Relaxed surfaces of ZrSi (Cmcm)

Miller indices refer to the conventional cell with roughly a = 3.8 Å, b = 9.9 Å, c = 3.7 Å. A slab's termination, or an adsorbate's site, needn't be the most stable one. Unless it was free, the lattice is the bulk crystal's, which may come from another functional.

A (111) slab (8 Si and 8 Zr atoms), relaxed in r2SCAN:
16
Lattice="5.3176 0 0 1.335 5.1536 0 0 0 23.5989" pbc="T T F"
Si 5.414 0.625 7.425
Zr 1.329 3.107 7.783
Si 3.944 2.426 8.146
Zr 2.67 0.01 8.278
Si 5.336 3.4 10.091
Zr 5.321 0.672 10.227
Zr 2.627 2.745 10.754
Si 2.576 0.008 10.971
Si 4.054 0.998 12.628
Zr 5.338 3.414 12.845
Zr 1.309 0.334 13.371
Si 2.63 2.759 13.508
Zr 3.96 0.995 15.321
Si 4.021 3.733 15.453
Zr 1.318 3.052 15.816
Si 1.216 0.381 16.174

A (111) slab with F added as an adsorbate (1 F, 16 Si and 16 Zr atoms), relaxed in r2SCAN with the first 16 atoms held:
33
Lattice="-3.9825 5.1536 0 -6.6526 -5.1536 0 0 0 23.5989" pbc="T T F"
Si -6.557 -4.529 6.175
Si -5.221 0.625 6.175
Zr -5.323 -2.047 6.533
Zr -3.988 3.107 6.533
Si -8.026 -2.728 6.896
Si -6.691 2.426 6.896
Zr -7.965 0.01 7.028
Zr -2.648 0.01 7.028
Si -6.635 -1.754 8.841
Si -5.3 3.4 8.841
Zr -6.649 -4.482 8.977
Zr -5.314 0.672 8.977
Zr -4.025 -2.408 9.504
Zr -2.69 2.745 9.504
Si -8.059 0.008 9.721
Si -2.742 0.008 9.721
Si -6.589 1.008 11.377
Si -1.261 0.999 11.376
Zr -6.631 -1.736 11.577
Zr -5.301 3.415 11.6
Zr -9.332 0.33 12.113
Zr -4.02 0.334 12.107
Si -4.035 -2.404 12.315
Si -2.689 2.752 12.252
Si -7.944 -1.432 14.138
Zr -6.652 0.988 14.063
Zr -1.347 0.976 14.06
Si -2.633 -1.433 14.211
Zr -3.99 3.058 14.574
Zr -5.355 -2.082 14.917
Si -9.367 0.331 14.883
Si -4.04 0.409 14.885
F -5.572 -2.054 16.818

A (111) slab with F added as an adsorbate (1 F, 16 Si and 16 Zr atoms), relaxed in r2SCAN with the first 16 atoms held:
33
Lattice="-3.9825 5.1536 0 -6.6526 -5.1536 0 0 0 23.5989" pbc="T T F"
Si -6.557 -4.529 6.175
Si -5.221 0.625 6.175
Zr -5.323 -2.047 6.533
Zr -3.988 3.107 6.533
Si -8.026 -2.728 6.896
Si -6.691 2.426 6.896
Zr -7.965 0.01 7.028
Zr -2.648 0.01 7.028
Si -6.635 -1.754 8.841
Si -5.3 3.4 8.841
Zr -6.649 -4.482 8.977
Zr -5.314 0.672 8.977
Zr -4.025 -2.408 9.504
Zr -2.69 2.745 9.504
Si -8.059 0.008 9.721
Si -2.742 0.008 9.721
Si -6.594 0.995 11.412
Si -1.266 1.008 11.372
Zr -6.649 -1.727 11.603
Zr -5.282 3.405 11.574
Zr -9.337 0.328 12.12
Zr -4.016 0.343 12.121
Si -4.058 -2.403 12.21
Si -2.699 2.755 12.292
Si -2.664 -1.375 13.921
Zr -1.335 1.005 14.065
Si -7.952 -1.403 14.211
Zr -6.617 1.044 14.199
Zr -5.31 -2.093 14.546
Zr -4.063 3.023 14.645
Si -3.931 0.235 14.946
Si -9.408 0.379 14.931
F -5.557 2.147 15.889

A (111) slab (16 Si and 16 Zr atoms), relaxed in r2SCAN with the first 16 atoms held:
32
Lattice="-3.9825 5.1536 0 -6.6526 -5.1536 0 0 0 23.5989" pbc="T T F"
Si -6.557 -4.529 6.175
Si -5.221 0.625 6.175
Zr -5.323 -2.047 6.533
Zr -3.988 3.107 6.533
Si -8.026 -2.728 6.896
Si -6.691 2.426 6.896
Zr -7.965 0.01 7.028
Zr -2.648 0.01 7.028
Si -6.635 -1.754 8.841
Si -5.3 3.4 8.841
Zr -6.649 -4.482 8.977
Zr -5.314 0.672 8.977
Zr -4.025 -2.408 9.504
Zr -2.69 2.745 9.504
Si -8.059 0.008 9.721
Si -2.742 0.008 9.721
Si -6.578 1 11.377
Si -1.261 1 11.377
Zr -6.631 -1.737 11.595
Zr -5.296 3.416 11.596
Zr -9.327 0.334 12.122
Zr -4.009 0.335 12.121
Si -4.022 -2.395 12.26
Si -2.686 2.759 12.26
Zr -6.673 0.991 14.068
Zr -1.357 0.991 14.069
Si -7.949 -1.423 14.204
Si -2.631 -1.425 14.207
Zr -5.336 -2.107 14.566
Zr -4 3.046 14.566
Si -9.416 0.375 14.924
Si -4.098 0.374 14.924
